Relaxed point defects in Nb2N (P-31m)

Each is one defect in a periodic cell, named by the atoms that it adds and removes. Nearby atoms may have rearranged, and its site needn't be the most stable one. Unless it was free, the lattice is the bulk crystal's, which may come from another functional.

Zn in place of one Nb atom (N24Nb47Zn), relaxed in r2SCAN:
72
Lattice="0 0 -9.9544 -5.303 -9.185 0 -5.303 9.185 0" pbc="T T T"
N -2.653 -4.591 -9.95
N -5.311 0 -9.932
N -2.653 4.591 -9.95
Zn -8.763 0 -8.885
Nb -6.168 -7.675 -8.73
Nb -6.167 -4.606 -8.725
Nb -3.527 -3.062 -8.716
Nb -8.823 -3.036 -8.712
Nb -6.216 -1.536 -8.69
Nb -3.547 0 -8.718
Nb -6.216 1.536 -8.69
Nb -8.823 3.036 -8.712
Nb -3.527 3.062 -8.716
Nb -6.167 4.606 -8.725
Nb -6.168 7.675 -8.73
N -5.297 -6.142 -7.468
N -5.286 -3.078 -7.462
N -2.643 -1.527 -7.473
N -2.643 1.527 -7.473
N -5.286 3.078 -7.462
N -5.297 6.142 -7.468
N -7.914 -1.596 -7.41
N -7.914 1.596 -7.41
Nb -7.038 0 -6.262
Nb -7.056 -6.138 -6.21
Nb -4.411 -4.612 -6.216
Nb -7.031 -3.091 -6.182
Nb -9.666 -1.521 -6.219
Nb -4.408 -1.539 -6.212
Nb -1.756 0 -6.22
Nb -9.666 1.521 -6.219
Nb -4.408 1.539 -6.212
Nb -7.031 3.091 -6.182
Nb -4.411 4.612 -6.216
Nb -7.056 6.138 -6.21
N -2.65 -4.58 -4.966
N -10.597 0 -4.981
N -5.314 0 -4.986
N -2.65 4.58 -4.966
Nb -6.208 -1.539 -3.757
Nb -6.208 1.539 -3.757
Nb -3.545 -6.119 -3.731
Nb -6.199 -4.604 -3.723
Nb -3.554 -3.057 -3.745
Nb -0.89 -1.532 -3.749
Nb -8.843 0 -3.732
Nb -3.553 0 -3.748
Nb -0.89 1.532 -3.749
Nb -3.554 3.057 -3.745
Nb -6.199 4.604 -3.723
Nb -3.545 6.119 -3.731
N -5.307 -6.146 -2.475
N -5.315 -3.059 -2.493
N -7.965 -1.532 -2.479
N -2.676 -1.536 -2.501
N -7.965 1.532 -2.479
N -2.676 1.536 -2.501
N -5.315 3.059 -2.493
N -5.307 6.146 -2.475
Nb -1.835 0 -1.258
Nb -4.428 -7.661 -1.201
Nb -4.424 -4.592 -1.232
Nb -7.079 -3.065 -1.234
Nb -1.778 -3.057 -1.243
Nb -4.443 -1.539 -1.227
Nb -7.075 0 -1.238
Nb -4.443 1.539 -1.227
Nb -7.079 3.065 -1.234
Nb -1.778 3.057 -1.243
Nb -4.424 4.592 -1.232
Nb -4.428 7.661 -1.201
N -0.12 0 -0.088
